Relaxed point defects in SiGeGa2Se2 (R3m)

Each is one defect in a periodic cell, named by the atoms that it adds and removes. Nearby atoms may have rearranged, and its site needn't be the most stable one. Unless it was free, the lattice is the bulk crystal's, which may come from another functional.

Se in place of one Si atom (Ga64Ge32Se65Si31, charge +2), relaxed in r2SCAN+rVV10:
192
Lattice="-15.307 0 0 -7.6535 -13.2562 0 -7.6535 4.4187 22.2924" pbc="T T T"
Si -21.051 -9.923 1.187
Si -17.223 -9.945 1.169
Si -13.403 -9.944 1.168
Si -9.574 -9.922 1.191
Si -19.138 -6.629 1.171
Si -15.31 -6.636 1.168
Si -11.481 -6.63 1.174
Si -7.655 -6.624 1.178
Si -17.238 -3.329 1.186
Si -13.38 -3.332 1.192
Si -9.564 -3.321 1.177
Si -5.745 -3.318 1.176
Si -11.468 -0.012 1.187
Si -7.657 -0.006 1.171
Si -3.846 -0.009 1.187
Si -15.312 -0.002 1.32
Ge -21.021 -12.134 2.01
Ge -17.216 -12.149 2.016
Ge -13.41 -12.147 2.015
Ge -9.605 -12.132 2.013
Ge -19.127 -8.835 2.016
Ge -15.313 -8.842 2.011
Ge -11.501 -8.836 2.018
Ge -7.659 -8.828 2.025
Ge -17.222 -5.54 2.017
Ge -13.399 -5.544 2.021
Ge -9.572 -5.528 2.018
Ge -5.741 -5.526 2.017
Ge -15.311 -2.251 2.011
Ge -11.475 -2.219 2.021
Ge -7.656 -2.212 2.015
Ge -3.837 -2.215 2.021
Ga -17.223 -12.159 4.443
Ga -13.403 -12.158 4.442
Ga -19.14 -8.839 4.443
Ga -15.314 -8.844 4.438
Ga -11.488 -8.839 4.445
Ga -17.228 -5.532 4.444
Ga -13.395 -5.534 4.447
Ga -9.569 -5.528 4.446
Ga -5.747 -5.528 4.445
Ga -11.473 -2.221 4.449
Ga -7.657 -2.218 4.443
Ga -3.842 -2.221 4.449
Ga -21.061 -12.162 4.454
Ga -9.563 -12.162 4.456
Ga -7.659 -8.83 4.452
Ga -15.311 -2.204 4.454
Se -19.147 -11.057 5.548
Se -11.478 -11.057 5.547
Se -15.311 -4.414 5.547
Se -15.313 -11.051 5.557
Se -22.965 -11.047 5.558
Se -21.05 -7.737 5.563
Se -17.225 -7.739 5.558
Se -13.402 -7.74 5.561
Se -9.576 -7.737 5.563
Se -19.137 -4.426 5.561
Se -11.486 -4.426 5.563
Se -7.658 -4.423 5.563
Se -17.229 -1.112 5.557
Se -13.393 -1.112 5.556
Se -9.569 -1.108 5.561
Se -5.746 -1.107 5.561
Se -22.96 -8.839 8.811
Se -19.132 -8.838 8.807
Se -15.307 -8.837 8.806
Se -11.481 -8.838 8.807
Se -21.045 -5.524 8.811
Se -17.218 -5.524 8.807
Se -13.394 -5.524 8.808
Se -9.566 -5.524 8.81
Se -19.131 -2.208 8.811
Se -15.306 -2.209 8.81
Se -11.482 -2.208 8.811
Se -7.653 -2.208 8.81
Se -17.22 1.105 8.811
Se -13.393 1.105 8.81
Se -9.567 1.107 8.808
Se -5.739 1.107 8.807
Ga -22.959 -11.048 9.937
Ga -19.132 -11.046 9.935
Ga -15.306 -11.045 9.931
Ga -11.48 -11.046 9.935
Ga -21.045 -7.733 9.934
Ga -17.219 -7.733 9.932
Ga -13.394 -7.733 9.932
Ga -9.567 -7.733 9.934
Ga -19.13 -4.418 9.934
Ga -15.306 -4.419 9.935
Ga -11.481 -4.419 9.934
Ga -7.652 -4.418 9.935
Ga -17.218 -1.103 9.937
Ga -13.394 -1.103 9.937
Ga -9.566 -1.102 9.934
Ga -5.738 -1.102 9.933
Ga -24.872 -7.731 12.37
Ga -21.045 -7.731 12.37
Ga -17.22 -7.73 12.367
Ga -13.391 -7.73 12.367
Ga -22.958 -4.416 12.371
Ga -19.131 -4.416 12.37
Ga -15.305 -4.417 12.37
Ga -11.479 -4.416 12.37
Ga -21.045 -1.103 12.369
Ga -17.217 -1.102 12.374
Ga -13.393 -1.102 12.374
Ga -9.565 -1.102 12.37
Ga -19.132 2.212 12.37
Ga -15.304 2.211 12.374
Ga -11.478 2.212 12.37
Ga -7.651 2.211 12.366
Se -22.959 -8.835 13.498
Se -19.131 -8.836 13.497
Se -15.306 -8.836 13.492
Se -11.48 -8.835 13.497
Se -21.044 -5.522 13.498
Se -17.218 -5.523 13.497
Se -13.392 -5.523 13.497
Se -9.566 -5.522 13.498
Se -19.132 -2.208 13.498
Se -15.305 -2.21 13.502
Se -11.478 -2.208 13.498
Se -7.652 -2.206 13.498
Se -17.22 1.107 13.501
Se -13.39 1.107 13.502
Se -9.564 1.108 13.497
Se -5.739 1.107 13.496
Se -24.874 -7.733 16.724
Se -21.046 -7.729 16.724
Se -17.225 -7.728 16.706
Se -13.39 -7.733 16.711
Se -22.96 -4.419 16.723
Se -19.134 -4.419 16.723
Se -15.306 -4.41 16.729
Se -11.479 -4.421 16.724
Se -21.045 -1.106 16.722
Se -17.216 -1.104 16.73
Se -13.391 -1.103 16.73
Se -9.563 -1.105 16.723
Se -19.123 2.205 16.73
Se -15.302 2.208 16.731
Se -11.483 2.208 16.729
Se -7.651 2.2 16.704
Ga -26.774 -6.622 17.837
Ga -22.961 -6.622 17.846
Ga -19.145 -6.619 17.838
Ga -15.307 -6.634 17.778
Ga -24.869 -3.316 17.846
Ga -21.051 -3.316 17.845
Ga -17.23 -3.311 17.844
Ga -13.381 -3.31 17.846
Ga -22.957 -0.015 17.836
Ga -19.134 -0.01 17.844
Ga -11.474 -0.008 17.845
Ga -21.05 3.313 17.777
Ga -17.209 3.322 17.848
Ga -13.397 3.325 17.847
Ga -9.555 3.32 17.775
Ga -15.304 0.001 17.856
Ge -15.314 -6.467 20.222
Ge -20.908 3.222 20.221
Ge -9.694 3.236 20.219
Ge -26.778 -6.625 20.262
Ge -22.966 -6.632 20.273
Ge -19.153 -6.619 20.264
Ge -24.879 -3.317 20.273
Ge -21.047 -3.316 20.273
Ge -17.217 -3.303 20.271
Ge -13.399 -3.303 20.274
Ge -22.958 -0.024 20.262
Ge -19.12 -0.001 20.272
Ge -15.304 -0.001 20.284
Ge -11.487 0.004 20.272
Ge -17.213 3.303 20.276
Ge -13.393 3.307 20.273
Si -26.76 -8.812 21.144
Si -22.96 -8.835 21.123
Si -19.158 -8.807 21.143
Se -15.298 -8.834 21.135
Si -24.872 -5.523 21.121
Si -21.063 -5.52 21.12
Si -17.268 -5.514 21.148
Si -13.358 -5.514 21.143
Si -22.964 -2.226 21.121
Si -19.142 -2.214 21.126
Si -15.309 -2.209 21.13
Si -11.477 -2.21 21.124
Si -21.061 1.056 21.149
Si -17.218 1.102 21.13
Si -13.394 1.105 21.128
Si -9.549 1.063 21.143

Ga in place of one Si atom (Ga65Ge32Se64Si31, charge +1), relaxed in r2SCAN+rVV10:
192
Lattice="-15.307 0 0 -7.6535 -13.2562 0 -7.6535 4.4187 22.2924" pbc="T T T"
Si -21.071 -9.972 1.17
Si -17.241 -9.962 1.168
Si -13.411 -9.957 1.169
Si -9.58 -9.958 1.169
Si -19.147 -6.644 1.175
Si -15.321 -6.644 1.171
Si -11.491 -6.645 1.176
Si -7.662 -6.644 1.177
Si -17.224 -3.323 1.178
Si -13.406 -3.331 1.175
Si -9.575 -3.331 1.179
Si -5.743 -3.324 1.18
Si -15.33 -0.026 1.222
Si -11.506 -0.022 1.174
Si -7.666 -0.016 1.175
Si -3.828 -0.009 1.177
Ge -17.233 -12.164 2.02
Ge -13.397 -12.159 2.019
Ge -19.147 -8.853 2.018
Ge -11.49 -8.852 2.018
Ge -15.32 -8.849 2.017
Ge -7.662 -8.849 2.024
Ge -17.224 -5.533 2.02
Ge -13.4 -5.537 2.022
Ge -9.572 -5.537 2.023
Ge -5.745 -5.531 2.022
Ge -11.486 -2.226 2.027
Ge -7.657 -2.221 2.022
Ge -3.824 -2.213 2.022
Ge -21.054 -12.165 2.054
Ge -9.573 -12.149 2.054
Ge -15.303 -2.228 2.056
Ga -13.4 -12.157 4.45
Ga -11.488 -8.851 4.448
Ga -19.14 -8.85 4.449
Ga -15.315 -8.845 4.445
Ga -21.04 -12.155 4.475
Ga -17.228 -12.159 4.452
Ga -9.59 -12.146 4.473
Ga -7.66 -8.854 4.452
Ga -17.224 -5.533 4.45
Ga -13.404 -5.538 4.452
Ga -9.575 -5.536 4.451
Ga -5.744 -5.534 4.45
Ga -15.311 -2.243 4.476
Ga -11.49 -2.217 4.456
Ga -7.658 -2.217 4.45
Ga -3.826 -2.212 4.451
Se -22.965 -11.055 5.578
Se -15.315 -11.053 5.561
Se -19.124 -11.046 5.584
Se -11.507 -11.047 5.587
Se -21.054 -7.744 5.563
Se -17.228 -7.744 5.561
Se -13.402 -7.748 5.563
Se -9.574 -7.746 5.564
Se -15.314 -4.452 5.589
Se -19.138 -4.424 5.56
Se -11.488 -4.43 5.564
Se -7.659 -4.429 5.562
Se -17.225 -1.112 5.572
Se -13.398 -1.116 5.579
Se -9.571 -1.113 5.564
Se -5.743 -1.112 5.561
Se -22.96 -8.837 8.813
Se -19.134 -8.838 8.814
Se -15.307 -8.838 8.812
Se -11.48 -8.838 8.814
Se -21.047 -5.524 8.813
Se -17.221 -5.524 8.814
Se -13.391 -5.524 8.816
Se -9.565 -5.524 8.814
Se -19.135 -2.211 8.813
Se -15.307 -2.21 8.814
Se -11.478 -2.211 8.814
Se -7.653 -2.211 8.814
Se -17.22 1.103 8.814
Se -13.393 1.104 8.814
Se -9.566 1.102 8.815
Se -5.74 1.103 8.814
Ga -22.959 -11.046 9.938
Ga -19.132 -11.047 9.94
Ga -15.305 -11.047 9.94
Ga -11.48 -11.047 9.939
Ga -21.046 -7.732 9.94
Ga -17.219 -7.733 9.94
Ga -13.393 -7.734 9.94
Ga -9.566 -7.733 9.94
Ga -19.134 -4.419 9.94
Ga -15.306 -4.419 9.94
Ga -11.477 -4.419 9.942
Ga -7.652 -4.42 9.941
Ga -17.221 -1.106 9.939
Ga -13.391 -1.106 9.939
Ga -9.565 -1.107 9.942
Ga -5.74 -1.106 9.941
Ga -24.872 -7.732 12.374
Ga -21.047 -7.732 12.374
Ga -17.218 -7.732 12.373
Ga -13.391 -7.732 12.374
Ga -22.958 -4.418 12.375
Ga -19.133 -4.417 12.374
Ga -15.303 -4.418 12.374
Ga -11.476 -4.418 12.376
Ga -21.046 -1.105 12.375
Ga -17.218 -1.104 12.372
Ga -13.391 -1.105 12.372
Ga -9.564 -1.107 12.376
Ga -19.131 2.21 12.373
Ga -15.305 2.209 12.371
Ga -11.478 2.208 12.373
Ga -7.651 2.21 12.373
Se -22.96 -8.838 13.5
Se -19.133 -8.838 13.498
Se -15.306 -8.837 13.5
Se -11.479 -8.837 13.5
Se -21.046 -5.524 13.502
Se -17.219 -5.522 13.499
Se -13.391 -5.523 13.501
Se -9.564 -5.524 13.503
Se -19.132 -2.209 13.501
Se -15.305 -2.208 13.498
Se -11.479 -2.209 13.502
Se -7.651 -2.21 13.503
Se -17.218 1.104 13.498
Se -13.393 1.103 13.497
Se -9.565 1.104 13.499
Se -5.738 1.105 13.5
Se -24.883 -7.742 16.732
Se -21.05 -7.737 16.729
Se -17.222 -7.74 16.715
Se -13.403 -7.749 16.729
Se -22.963 -4.427 16.734
Se -19.134 -4.424 16.733
Se -15.308 -4.403 16.7
Se -11.485 -4.433 16.736
Se -21.047 -1.109 16.733
Se -17.212 -1.109 16.729
Se -13.392 -1.114 16.732
Se -9.567 -1.115 16.732
Se -19.109 2.188 16.696
Se -15.306 2.203 16.731
Se -11.503 2.189 16.692
Se -7.653 2.2 16.712
Ga -26.804 -6.645 17.844
Ga -22.967 -6.639 17.841
Ga -19.127 -6.638 17.838
Ga -15.313 -6.61 17.831
Ga -24.879 -3.323 17.844
Ga -21.047 -3.317 17.844
Ga -17.213 -3.318 17.84
Ga -13.402 -3.325 17.843
Ga -22.962 0.003 17.84
Ga -19.127 -0.003 17.839
Ga -15.302 -0.005 17.845
Ga -11.48 -0.003 17.835
Ga -21.024 3.283 17.829
Ga -17.225 3.303 17.84
Ga -13.389 3.306 17.832
Ga -9.585 3.295 17.806
Ge -15.343 -6.629 20.241
Ge -21.053 3.266 20.242
Ge -9.596 3.288 20.224
Ge -26.809 -6.648 20.273
Ge -22.97 -6.636 20.27
Ge -19.133 -6.627 20.27
Ge -24.881 -3.328 20.273
Ge -21.05 -3.321 20.274
Ge -17.225 -3.307 20.271
Ge -13.402 -3.327 20.276
Ge -22.955 -0.012 20.271
Ge -19.123 -0.023 20.271
Ge -15.298 -0.004 20.276
Ge -11.479 -0.009 20.269
Ge -17.225 3.296 20.274
Ge -13.392 3.306 20.266
Si -26.792 -8.849 21.129
Si -22.95 -8.831 21.131
Si -19.105 -8.825 21.132
Si -24.879 -5.532 21.126
Si -21.045 -5.525 21.125
Si -17.205 -5.503 21.121
Si -13.404 -5.534 21.125
Si -22.956 -2.215 21.127
Si -19.126 -2.214 21.128
Si -15.296 -2.207 21.133
Si -11.469 -2.212 21.131
Si -21.016 1.094 21.127
Si -17.207 1.1 21.134
Si -13.369 1.111 21.136
Si -9.54 1.118 21.132
Ga -15.272 -8.821 21.164

Ga in place of one Si atom (Ga65Ge32Se64Si31, charge -1), relaxed in r2SCAN+rVV10:
192
Lattice="-15.307 0 0 -7.6535 -13.2562 0 -7.6535 4.4187 22.2924" pbc="T T T"
Si -21.044 -9.959 1.184
Si -9.59 -9.96 1.185
Si -17.23 -9.947 1.18
Si -13.406 -9.948 1.179
Si -19.146 -6.635 1.174
Si -15.319 -6.63 1.18
Si -11.494 -6.636 1.176
Si -7.666 -6.642 1.177
Si -17.224 -3.328 1.184
Si -13.423 -3.324 1.184
Si -9.587 -3.318 1.175
Si -5.747 -3.318 1.177
Ga -15.32 -0.004 1.167
Si -11.49 0.01 1.185
Si -7.666 -0.007 1.174
Si -3.843 0.012 1.186
Ge -21.05 -12.155 2.015
Ge -17.225 -12.161 2.006
Ge -13.416 -12.16 2.006
Ge -9.591 -12.155 2.019
Ge -7.665 -8.857 1.998
Ge -19.146 -8.838 2.003
Ge -15.318 -8.841 2.007
Ge -11.492 -8.84 2.002
Ge -17.241 -5.532 2.005
Ge -13.399 -5.53 2.004
Ge -9.58 -5.53 2.002
Ge -5.755 -5.531 2.003
Ge -15.326 -2.226 2.014
Ge -11.504 -2.21 1.997
Ge -7.668 -2.22 2.001
Ge -3.833 -2.208 1.999
Ga -17.233 -12.156 4.431
Ga -13.41 -12.159 4.432
Ga -21.042 -12.149 4.42
Ga -9.611 -12.15 4.424
Ga -7.672 -8.853 4.422
Ga -19.146 -8.847 4.428
Ga -15.321 -8.846 4.43
Ga -11.5 -8.85 4.427
Ga -17.234 -5.534 4.431
Ga -13.412 -5.533 4.429
Ga -9.582 -5.532 4.424
Ga -5.758 -5.532 4.425
Ga -15.328 -2.248 4.419
Ga -11.501 -2.216 4.42
Ga -7.669 -2.223 4.423
Ga -3.839 -2.219 4.423
Se -22.979 -11.054 5.541
Se -21.064 -7.738 5.544
Se -17.234 -7.742 5.549
Se -13.408 -7.741 5.549
Se -9.584 -7.737 5.545
Se -19.154 -4.432 5.548
Se -11.491 -4.428 5.545
Se -7.669 -4.429 5.55
Se -17.241 -1.118 5.543
Se -13.41 -1.117 5.539
Se -9.577 -1.116 5.543
Se -5.759 -1.118 5.545
Se -15.319 -11.053 5.552
Se -19.124 -11.042 5.567
Se -11.522 -11.041 5.573
Se -15.323 -4.456 5.572
Se -22.961 -8.833 8.812
Se -19.134 -8.835 8.818
Se -15.307 -8.838 8.815
Se -11.48 -8.835 8.817
Se -21.049 -5.523 8.812
Se -17.224 -5.526 8.817
Se -13.391 -5.526 8.818
Se -9.564 -5.523 8.811
Se -19.139 -2.212 8.812
Se -15.308 -2.213 8.814
Se -11.476 -2.213 8.813
Se -7.653 -2.213 8.812
Se -17.223 1.105 8.814
Se -13.392 1.105 8.815
Se -9.563 1.102 8.819
Se -5.743 1.102 8.817
Ga -22.96 -11.044 9.936
Ga -19.131 -11.046 9.941
Ga -15.305 -11.046 9.945
Ga -11.481 -11.046 9.941
Ga -21.048 -7.73 9.942
Ga -17.218 -7.733 9.945
Ga -13.394 -7.734 9.945
Ga -9.565 -7.73 9.942
Ga -19.136 -4.419 9.943
Ga -15.306 -4.421 9.941
Ga -11.476 -4.42 9.942
Ga -7.652 -4.419 9.942
Ga -17.223 -1.106 9.936
Ga -13.391 -1.107 9.936
Ga -9.564 -1.108 9.942
Ga -5.741 -1.107 9.943
Ga -24.872 -7.73 12.377
Ga -21.045 -7.73 12.377
Ga -17.217 -7.732 12.379
Ga -13.394 -7.733 12.379
Ga -22.958 -4.417 12.378
Ga -19.133 -4.417 12.378
Ga -15.305 -4.42 12.375
Ga -11.477 -4.418 12.377
Ga -21.047 -1.104 12.377
Ga -17.222 -1.105 12.371
Ga -13.391 -1.104 12.37
Ga -9.564 -1.104 12.377
Ga -19.134 2.212 12.376
Ga -15.306 2.213 12.371
Ga -11.476 2.212 12.375
Ga -7.651 2.213 12.38
Se -22.96 -8.835 13.504
Se -19.133 -8.836 13.505
Se -15.306 -8.836 13.512
Se -11.479 -8.836 13.505
Se -21.047 -5.522 13.508
Se -17.22 -5.523 13.505
Se -13.392 -5.523 13.505
Se -9.565 -5.522 13.508
Se -19.135 -2.209 13.505
Se -15.307 -2.208 13.496
Se -11.479 -2.209 13.504
Se -7.653 -2.21 13.508
Se -17.219 1.105 13.496
Se -13.394 1.105 13.496
Se -9.565 1.105 13.505
Se -5.74 1.105 13.506
Se -17.227 -7.734 16.735
Se -13.399 -7.734 16.734
Se -15.315 -4.405 16.735
Se -19.128 2.201 16.734
Se -11.5 2.202 16.736
Se -7.66 2.209 16.736
Se -24.881 -7.729 16.756
Se -21.054 -7.729 16.755
Se -22.968 -4.419 16.756
Se -19.145 -4.423 16.756
Se -11.483 -4.422 16.755
Se -21.059 -1.107 16.755
Se -17.231 -1.108 16.761
Se -13.398 -1.108 16.762
Se -9.57 -1.107 16.756
Se -15.314 2.211 16.76
Ga -26.803 -6.633 17.875
Ga -22.966 -6.628 17.877
Ga -19.131 -6.634 17.874
Ga -15.312 -6.617 17.853
Ga -24.881 -3.314 17.879
Ga -21.054 -3.313 17.878
Ga -17.227 -3.32 17.877
Ga -13.401 -3.32 17.875
Ga -22.967 0.011 17.875
Ga -19.145 0.003 17.875
Ga -15.314 0 17.877
Ga -11.483 0.003 17.875
Ga -21.042 3.308 17.854
Ga -17.231 3.315 17.875
Ga -13.396 3.316 17.876
Ga -9.583 3.309 17.855
Ge -26.799 -6.634 20.299
Ge -22.969 -6.629 20.299
Ge -19.139 -6.635 20.297
Ge -15.317 -6.638 20.269
Ge -24.882 -3.318 20.302
Ge -21.059 -3.319 20.301
Ge -17.232 -3.325 20.302
Ge -13.403 -3.327 20.3
Ge -22.971 0.001 20.298
Ge -19.152 0.001 20.299
Ge -15.318 -0.005 20.301
Ge -11.485 0.001 20.3
Ge -21.061 3.314 20.27
Ge -17.236 3.314 20.299
Ge -13.399 3.313 20.301
Ge -9.573 3.313 20.271
Si -26.807 -8.844 21.133
Si -22.972 -8.842 21.126
Si -19.136 -8.845 21.135
Si -15.319 -8.843 21.096
Si -24.886 -5.529 21.132
Si -21.053 -5.53 21.131
Si -17.223 -5.537 21.134
Si -13.412 -5.537 21.133
Si -22.971 -2.21 21.133
Si -19.145 -2.212 21.128
Si -15.318 -2.218 21.129
Si -11.493 -2.213 21.126
Si -21.063 1.112 21.133
Si -17.234 1.101 21.128
Si -13.404 1.101 21.13
Si -9.576 1.11 21.133

Ga in place of one Ge atom (Ga65Ge31Se64Si32, charge -1), relaxed in r2SCAN+rVV10:
192
Lattice="-15.307 0 0 -7.6535 -13.2562 0 -7.6535 4.4187 22.2924" pbc="T T T"
Si -9.585 -3.311 1.149
Si -21.056 -9.944 1.165
Si -17.228 -9.945 1.163
Si -13.4 -9.945 1.163
Si -9.572 -9.943 1.167
Si -19.144 -6.629 1.164
Si -15.314 -6.629 1.163
Si -11.482 -6.629 1.163
Si -7.662 -6.642 1.151
Si -17.229 -3.316 1.167
Si -13.398 -3.316 1.166
Si -5.735 -3.31 1.151
Si -15.311 -0.003 1.172
Si -11.483 -0.005 1.164
Si -7.657 -0.009 1.163
Si -3.83 -0.003 1.167
Ge -21.048 -12.155 1.999
Ge -17.221 -12.157 1.993
Ge -13.399 -12.156 1.996
Ge -9.571 -12.154 2.003
Ge -19.14 -8.841 1.994
Ge -15.313 -8.841 1.993
Ge -11.488 -8.841 1.996
Ge -7.66 -8.84 2.009
Ge -17.228 -5.528 1.997
Ge -13.397 -5.529 1.995
Ge -9.566 -5.522 1.989
Ge -5.754 -5.523 1.987
Ge -15.313 -2.216 2.001
Ge -11.485 -2.214 2.008
Ge -7.66 -2.225 1.987
Ge -3.833 -2.212 2.009
Ga -21.054 -12.158 4.424
Ga -17.226 -12.16 4.416
Ga -13.4 -12.159 4.418
Ga -9.572 -12.158 4.428
Ga -19.142 -8.845 4.416
Ga -15.314 -8.844 4.416
Ga -11.487 -8.843 4.418
Ga -7.661 -8.846 4.428
Ga -17.23 -5.53 4.419
Ga -13.401 -5.529 4.417
Ga -9.574 -5.529 4.41
Ga -5.748 -5.53 4.409
Ga -15.314 -2.214 4.426
Ga -11.49 -2.213 4.427
Ga -7.66 -2.217 4.409
Ga -3.833 -2.215 4.428
Se -19.138 -11.053 5.543
Se -15.314 -11.051 5.54
Se -11.489 -11.051 5.544
Se -21.051 -7.738 5.543
Se -17.227 -7.74 5.54
Se -13.403 -7.739 5.54
Se -9.578 -7.737 5.545
Se -19.142 -4.428 5.546
Se -15.315 -4.426 5.544
Se -11.49 -4.427 5.544
Se -7.661 -4.424 5.539
Se -9.571 -1.109 5.544
Se -5.75 -1.108 5.545
Se -22.966 -11.054 5.553
Se -17.227 -1.11 5.552
Se -13.403 -1.109 5.552
Se -22.96 -8.838 8.809
Se -19.133 -8.838 8.808
Se -15.307 -8.837 8.808
Se -11.48 -8.838 8.808
Se -21.047 -5.523 8.807
Se -17.219 -5.524 8.808
Se -13.394 -5.523 8.809
Se -9.566 -5.523 8.807
Se -19.133 -2.209 8.809
Se -15.306 -2.21 8.812
Se -11.48 -2.209 8.809
Se -7.653 -2.21 8.807
Se -17.22 1.105 8.812
Se -13.392 1.105 8.811
Se -9.566 1.105 8.809
Se -5.739 1.106 8.808
Ga -22.959 -11.046 9.939
Ga -19.132 -11.046 9.937
Ga -15.306 -11.046 9.936
Ga -11.48 -11.046 9.937
Ga -21.046 -7.732 9.935
Ga -17.22 -7.732 9.936
Ga -13.393 -7.732 9.936
Ga -9.567 -7.732 9.935
Ga -19.133 -4.419 9.934
Ga -15.306 -4.419 9.938
Ga -11.479 -4.419 9.935
Ga -7.653 -4.418 9.935
Ga -17.22 -1.105 9.939
Ga -13.392 -1.104 9.939
Ga -9.565 -1.104 9.935
Ga -5.74 -1.104 9.934
Ga -24.873 -7.729 12.369
Ga -21.046 -7.729 12.369
Ga -17.221 -7.73 12.371
Ga -13.392 -7.73 12.371
Ga -22.959 -4.417 12.369
Ga -19.134 -4.418 12.369
Ga -15.306 -4.418 12.372
Ga -11.478 -4.418 12.369
Ga -21.048 -1.104 12.369
Ga -17.221 -1.104 12.374
Ga -13.392 -1.104 12.373
Ga -9.564 -1.103 12.369
Ga -19.132 2.211 12.372
Ga -15.306 2.213 12.374
Ga -11.478 2.212 12.372
Ga -7.652 2.21 12.371
Se -22.96 -8.831 13.494
Se -19.134 -8.835 13.497
Se -15.306 -8.836 13.495
Se -11.479 -8.835 13.497
Se -21.047 -5.522 13.496
Se -17.221 -5.522 13.497
Se -13.392 -5.522 13.497
Se -9.565 -5.521 13.496
Se -19.137 -2.21 13.494
Se -15.306 -2.21 13.497
Se -11.475 -2.21 13.494
Se -7.652 -2.209 13.496
Se -17.22 1.107 13.497
Se -13.391 1.107 13.497
Se -9.565 1.105 13.497
Se -5.739 1.105 13.496
Se -22.962 -4.418 16.742
Se -15.31 -4.418 16.747
Se -17.242 -1.116 16.706
Se -13.37 -1.118 16.705
Se -19.134 2.209 16.746
Se -15.305 2.236 16.705
Se -11.477 2.21 16.746
Se -24.876 -7.73 16.753
Se -21.044 -7.73 16.751
Se -17.219 -7.733 16.752
Se -13.394 -7.732 16.752
Se -19.137 -4.423 16.752
Se -11.48 -4.422 16.751
Se -21.052 -1.103 16.752
Se -9.561 -1.104 16.75
Se -7.652 2.211 16.751
Ga -26.786 -6.626 17.871
Ga -22.96 -6.626 17.864
Ga -19.135 -6.627 17.87
Ga -15.307 -6.619 17.87
Ga -24.874 -3.313 17.864
Ga -21.05 -3.314 17.864
Ga -17.222 -3.293 17.868
Ga -13.396 -3.295 17.868
Ga -22.961 0.001 17.869
Ga -19.117 -0.007 17.867
Ga -15.306 0.002 17.888
Ga -11.495 -0.008 17.866
Ga -21.04 3.313 17.868
Ga -17.204 3.305 17.868
Ga -13.407 3.305 17.867
Ga -9.571 3.312 17.869
Ge -26.792 -6.631 20.294
Ge -22.966 -6.636 20.289
Ge -19.134 -6.629 20.294
Ge -15.307 -6.627 20.294
Ge -24.883 -3.31 20.288
Ge -21.047 -3.316 20.289
Ge -17.213 -3.316 20.296
Ge -13.411 -3.312 20.296
Ge -22.963 0.002 20.293
Ge -19.131 0.009 20.296
Ga -15.306 0.001 20.279
Ge -11.486 0.011 20.294
Ge -21.049 3.314 20.293
Ge -17.228 3.297 20.297
Ge -13.387 3.302 20.295
Ge -9.569 3.314 20.294
Si -22.962 -8.851 21.115
Si -26.783 -8.839 21.115
Si -19.138 -8.836 21.117
Si -15.308 -8.838 21.123
Si -24.876 -5.523 21.115
Si -21.053 -5.529 21.116
Si -17.225 -5.523 21.117
Si -13.39 -5.52 21.116
Si -22.963 -2.213 21.115
Si -19.132 -2.209 21.115
Si -15.313 -2.185 21.11
Si -11.491 -2.206 21.116
Si -21.049 1.098 21.117
Si -17.201 1.085 21.11
Si -13.413 1.09 21.11
Si -9.568 1.099 21.117
